Relaxed structures from a DFT study of an interstitial N2 molecule in amorphous Ga2O3

They can include metastable forms and reference structures, such as a clean host or a free molecule. Learned potentials proposed many of the starting structures, and made any amorphous part.

A periodic cell (Ga72N2O108), relaxed in r2SCAN:
182
Lattice="12.7443 0 0 0 12.7443 0 0 0 12.7443" pbc="T T T"
O 3.326 11.226 0.067
Ga 7.803 12.127 0.376
O 0.828 12.328 0.487
O 4.271 3.743 0.562
O 8.879 10.572 0.641
Ga 1.631 10.669 0.613
O 0.588 2.368 0.702
O 10.817 4.04 0.725
Ga 8.037 7.145 0.722
O 9.778 7.807 0.701
Ga 11.715 12.331 0.734
O 5.178 6.333 0.815
O 6.155 11.324 0.755
O 1.606 5.204 0.915
O 7.828 5.37 0.852
Ga 6.008 4.568 0.994
Ga 1.86 1.159 1.137
Ga 8.769 3.749 1.095
Ga 5.898 9.52 1.075
O 12.668 7.465 1.244
O 6.963 3.002 1.355
Ga 4.399 11.889 1.483
O 10.991 1.018 1.635
Ga 11.817 2.728 1.574
O 11.49 10.696 1.607
O 8.154 0.557 1.725
Ga 2.863 4.068 1.691
O 7.017 8.289 1.817
Ga 10.977 7.284 1.948
O 3.061 7.626 2.006
O 5.092 0.725 2.076
Ga 1.452 6.696 2.087
O 4.456 10.111 2.168
O 1.431 9.887 2.278
Ga 9.71 10.372 2.324
O 2.578 2.459 2.433
Ga 6.74 1.597 2.522
O 2.673 12.689 2.538
Ga 4.607 6.548 2.64
O 9.353 3.109 2.696
O 5.802 5.101 2.904
Ga 3.053 9.228 2.926
Ga 9.486 1.125 3.045
O 3.167 5.285 3.072
O 10.78 8.817 3.079
Ga 12.49 10.06 3.134
O 12.104 3.651 3.188
O 10.493 6.115 3.179
Ga 3.918 1.534 3.289
Ga 10.389 4.351 3.583
O 8.236 9.936 3.558
N 6.345 11.638 3.595
O 9.954 11.877 3.573
Ga 7.071 8.48 3.787
O 0.064 11.753 3.806
O 5.477 2.394 3.897
O 0.928 6.541 3.878
O 5.323 7.818 3.877
O 7.796 1.304 4.068
N 5.502 11.137 4.085
Ga 1.713 12.62 4.216
O 8.32 7.206 4.299
O 10.678 1.606 4.421
Ga 5.614 4.124 4.431
Ga 0.082 2.806 4.637
Ga 10.009 7.959 4.623
Ga 11.595 0.089 4.71
O 3.018 9.062 4.689
Ga 2.281 5.422 4.762
O 12.726 9.265 4.861
Ga 9.037 11.015 4.947
O 0.505 1.086 5.023
O 3.171 1.253 4.98
O 1.732 3.643 4.985
O 9.423 4.434 5.172
Ga 0.121 7.321 5.386
O 2.64 11.568 5.389
Ga 6.988 0.86 5.611
Ga 8.19 5.785 5.556
O 3.351 6.689 5.648
Ga 4.539 8.225 5.633
O 9.994 9.585 5.56
O 4.226 4.214 5.723
O 6.635 4.907 5.738
O 11.077 6.958 5.789
O 6.431 9.315 5.832
Ga 3.035 2.836 6.134
O 11.944 3.594 6.064
Ga 2 9.894 6.053
O 8.006 12.02 6.057
O 5.535 12.466 6.149
O 10.962 11.91 6.241
Ga 11.688 10.103 6.343
Ga 3.732 0.041 6.424
O 1.057 5.777 6.43
Ga 10.18 3.454 6.578
Ga 6.612 10.971 6.743
O 1.079 8.205 6.794
O 8.509 7.038 6.906
O 5.61 7.154 6.86
O 7.06 2.082 6.966
Ga 5.124 5.353 7.029
O 3.506 9.236 7.113
O 0.593 10.762 7.081
Ga 0.455 4.247 7.239
O 4.031 1.733 7.319
Ga 2.445 6.9 7.276
Ga 7.098 8.201 7.339
O 9.854 1.842 7.356
O 2.005 3.315 7.678
Ga 10.268 6.857 7.653
O 11.219 8.856 7.699
O 9.728 4.842 7.784
Ga 10.741 0.093 7.857
O 8.15 9.941 7.882
O 2.873 11.994 7.978
O 3.585 5.677 8.143
Ga 5.516 2.291 8.22
O 12.457 0.704 8.309
Ga 8.225 1.5 8.346
O 5.693 10.774 8.335
O 5.768 4.145 8.387
Ga 0.08 8.1 8.436
Ga 3.879 10.464 8.442
Ga 0.998 12.035 8.363
O 11.949 6.448 8.508
O 12.311 3.784 8.776
Ga 9.826 9.654 8.848
O 9.253 0.08 9.013
O 6.436 0.905 9.073
O 1.902 7.336 9.076
O 11.093 11.098 9.053
O 6.69 8.293 9.225
O 9.596 7.736 9.271
Ga 2.598 3.118 9.429
Ga 8.938 4.429 9.38
Ga 12.499 2.12 9.634
Ga 7.098 10.105 9.565
O 8.138 2.803 9.684
O 0.417 9.276 9.777
O 7.617 5.608 9.858
Ga 3.152 6.122 9.909
O 1.527 1.741 10.047
O 4.251 2.633 10.035
Ga 11.91 5.282 9.959
Ga 5.986 4.771 10.123
Ga 8.005 7.36 10.114
O 3.497 9.64 10.055
O 1.031 11.809 10.254
O 8.821 10.118 10.434
O 3.94 12.24 10.444
Ga 5.7 0.049 10.465
O 2.265 4.615 10.546
Ga 2.011 8.671 10.549
O 10.22 4.88 10.597
O 4.908 6.169 10.611
Ga 12.136 10.717 10.573
O 10.975 1.823 10.654
Ga 9.922 0.229 10.759
Ga 2.334 0.289 10.949
O 6.188 11.044 10.895
O 12.521 3.877 11.244
O 0.02 6.49 11.296
Ga 4.417 10.534 11.403
Ga 7.464 2.236 11.472
O 2.758 7.213 11.51
O 8.288 0.334 11.593
O 6.207 3.748 11.621
O 11.212 9.248 11.588
Ga 10.703 3.423 11.712
O 11.168 11.978 11.714
O 7.903 8.012 11.829
O 5.903 1.213 11.896
Ga 4.517 2.494 11.928
Ga 1.034 5 11.934
Ga 4.492 7.199 12.128
Ga 9.389 9.307 12.053
O 8.962 2.903 12.234
Ga 12.494 8.087 12.21
O 1.171 9.343 12.182
O 5.029 8.949 12.303
O 3.024 1.285 12.397

A periodic cell (Ga72N2O108), relaxed in HSE06:
182
Lattice="12.7443 0 0 0 12.7443 0 0 0 12.7443" pbc="T T T"
O 3.339 11.22 0.078
Ga 7.812 12.124 0.382
O 0.827 12.309 0.495
O 4.279 3.748 0.552
O 8.886 10.567 0.642
Ga 1.641 10.664 0.617
O 0.551 2.323 0.715
O 10.799 4.002 0.737
Ga 8.059 7.124 0.693
O 9.787 7.797 0.699
Ga 11.718 12.319 0.74
O 7.822 5.359 0.845
O 5.155 6.33 0.812
O 6.169 11.308 0.757
O 1.618 5.21 0.911
Ga 6.004 4.575 1.011
Ga 1.854 1.154 1.134
Ga 8.755 3.728 1.086
Ga 5.896 9.507 1.062
O 12.664 7.458 1.248
O 6.948 3.003 1.35
Ga 4.424 11.871 1.478
O 10.968 0.987 1.646
Ga 11.792 2.689 1.587
O 11.491 10.688 1.621
O 8.126 0.556 1.731
Ga 2.88 4.079 1.684
O 7.021 8.264 1.775
Ga 10.975 7.273 1.954
O 3.049 7.63 2.031
O 5.075 0.699 2.101
Ga 1.447 6.694 2.089
O 4.462 10.098 2.16
O 1.438 9.896 2.287
Ga 9.712 10.356 2.323
O 2.577 2.47 2.408
Ga 6.708 1.603 2.519
Ga 4.599 6.556 2.636
O 2.645 12.709 2.552
O 9.323 3.098 2.696
O 5.803 5.124 2.904
Ga 3.056 9.234 2.937
Ga 9.446 1.109 3.051
O 3.173 5.29 3.069
O 10.77 8.802 3.08
Ga 12.492 10.061 3.139
O 12.074 3.613 3.198
O 10.492 6.086 3.16
Ga 3.889 1.534 3.286
O 8.228 9.891 3.549
Ga 10.37 4.331 3.574
N 6.343 11.598 3.611
O 9.918 11.848 3.566
Ga 7.091 8.419 3.716
O 5.437 2.432 3.847
O 0.042 11.743 3.833
O 0.932 6.542 3.881
O 5.337 7.821 3.866
O 7.742 1.288 4.066
N 5.495 11.114 4.095
Ga 1.688 12.62 4.211
O 8.335 7.189 4.305
O 10.608 1.575 4.433
Ga 5.614 4.136 4.422
Ga 0.122 2.84 4.64
Ga 10.009 7.971 4.635
Ga 11.575 0.099 4.71
O 3.054 9.102 4.701
Ga 2.295 5.444 4.762
O 12.709 9.255 4.855
Ga 9.006 10.986 4.93
O 0.483 1.104 4.97
O 3.165 1.274 4.99
O 1.755 3.668 4.989
O 9.44 4.429 5.18
Ga 0.125 7.329 5.388
O 2.62 11.594 5.398
Ga 6.992 0.834 5.627
Ga 8.202 5.772 5.565
O 3.346 6.721 5.639
Ga 4.566 8.242 5.638
O 9.994 9.593 5.56
O 4.234 4.237 5.72
O 6.649 4.892 5.731
O 11.082 6.967 5.786
O 6.39 9.317 5.88
O 7.991 11.989 6.049
Ga 3.057 2.853 6.139
O 11.969 3.58 6.079
Ga 2.025 9.908 6.072
O 5.527 12.461 6.151
Ga 11.696 10.109 6.337
O 10.983 11.914 6.25
Ga 3.727 0.055 6.419
O 1.063 5.786 6.436
Ga 10.201 3.452 6.58
O 5.622 7.136 6.848
O 1.082 8.213 6.79
Ga 6.592 10.967 6.759
O 8.514 7.037 6.901
O 7.069 2.051 6.98
Ga 5.135 5.348 7.031
O 3.512 9.25 7.128
O 0.604 10.756 7.088
Ga 0.473 4.256 7.246
O 4.049 1.742 7.312
Ga 2.451 6.915 7.27
Ga 7.097 8.198 7.336
O 9.869 1.849 7.367
Ga 10.278 6.861 7.647
O 2.022 3.323 7.678
O 11.226 8.864 7.69
O 9.745 4.844 7.782
Ga 10.748 0.093 7.859
O 8.145 9.942 7.889
O 2.874 12.002 7.975
O 3.594 5.698 8.133
Ga 5.526 2.286 8.227
O 12.461 0.7 8.315
Ga 8.243 1.508 8.355
O 5.761 4.14 8.389
Ga 0.083 8.113 8.432
O 5.692 10.797 8.358
Ga 1.001 12.033 8.362
O 11.952 6.462 8.518
Ga 3.88 10.479 8.453
O 12.341 3.796 8.789
Ga 9.82 9.656 8.838
O 9.276 0.1 9.028
O 6.447 0.927 9.106
O 1.911 7.351 9.068
O 11.087 11.09 9.053
O 6.695 8.294 9.217
O 9.6 7.742 9.253
Ga 2.593 3.127 9.435
Ga 8.949 4.438 9.376
Ga 12.498 2.122 9.625
Ga 7.096 10.103 9.569
O 8.152 2.816 9.676
O 7.625 5.613 9.845
O 0.411 9.272 9.791
Ga 3.158 6.131 9.895
O 1.521 1.751 10.044
O 4.236 2.629 10.039
Ga 11.916 5.295 9.967
Ga 5.997 4.776 10.116
Ga 8.016 7.364 10.095
O 3.483 9.657 10.06
O 1.028 11.816 10.249
O 8.816 10.102 10.431
Ga 5.693 0.046 10.47
O 2.266 4.632 10.536
Ga 2.009 8.671 10.548
O 3.935 12.242 10.451
O 10.227 4.883 10.593
O 4.911 6.166 10.603
Ga 12.129 10.723 10.568
O 10.991 1.837 10.663
Ga 9.931 0.253 10.776
Ga 2.332 0.301 10.938
O 6.179 11.044 10.896
O 12.522 3.914 11.262
O 0.028 6.514 11.297
Ga 4.414 10.534 11.404
Ga 7.459 2.239 11.456
O 2.769 7.216 11.495
O 8.298 0.337 11.606
O 6.205 3.737 11.595
O 11.218 9.261 11.602
Ga 10.708 3.435 11.716
O 11.174 11.988 11.715
O 7.932 7.997 11.812
O 5.902 1.213 11.894
Ga 4.52 2.495 11.922
Ga 1.045 5.031 11.927
Ga 9.395 9.308 12.049
Ga 4.497 7.193 12.114
O 8.954 2.907 12.217
Ga 12.497 8.099 12.219
O 1.185 9.333 12.192
O 5.031 8.942 12.293
O 3.012 1.288 12.391
